Relaxed crystal structures

BaMn2N2 (I4/mmm), relaxed in HSE06:
{"group": "I4/mmm", "cell": {"a": 3.604, "c": 11.596}, "sites": [["Ba", "2a", 0, 0, 0], ["Mn", "4d", 0, 0.5, 0.25], ["N", "4e", 0, 0, 0.3453]]}

BaMgMnN2 (P4/nmm), relaxed in r2SCAN:
{"group": "P4/nmm", "origin": 2, "cell": {"a": 3.811, "c": 11.516}, "sites": [["Mn", "2a", 0.75, 0.25, 0], ["Mg", "2b", 0.75, 0.25, 0.5], ["Ba", "2c", 0.25, 0.25, 0.7415], ["N", "2c", 0.25, 0.25, -0.0324], ["N", "2c", 0.25, 0.25, 0.4142]]}

Li2BaMn4N4 (I4/mmm), relaxed in r2SCAN:
{"group": "I4/mmm", "cell": {"a": 3.519, "c": 21.602}, "sites": [["Ba", "2a", 0, 0, 0], ["Li", "4d", 0, 0.5, 0.25], ["Mn", "8g", 0, 0.5, 0.1343], ["N", "4e", 0, 0, 0.4163], ["N", "4e", 0, 0, 0.1883]]}

RaMn2N2 (I4/m), relaxed in r2SCAN:
{"group": "I4/m", "cell": {"a": 6.141, "c": 10.707}, "sites": [["Ra", "4e", 0, 0, 0.1956], ["Mn", "8h", 0.1785, 0.3893, 0], ["N", "8h", 0.1152, 0.6878, 0]]}

BaMn2N2 (Immm), relaxed in r2SCAN:
{"group": "Immm", "cell": {"a": 3.513, "b": 3.814, "c": 12.082}, "sites": [["Ba", "2a", 0, 0, 0], ["Mn", "4i", 0, 0, 0.2788], ["N", "4j", 0.5, 0, 0.1783]]}

BaMn2N2 (C2/c), relaxed in r2SCAN:
{"group": "C2/c", "cell": {"a": 12.252, "b": 3.611, "c": 7.054, "beta": 106.7}, "sites": [["Ba", "4e", 0, 0.1544, 0.25], ["Mn", "8f", 0.2544, 0.5044, 0.3772], ["N", "8f", 0.3418, 0.0013, 0.4209]]}
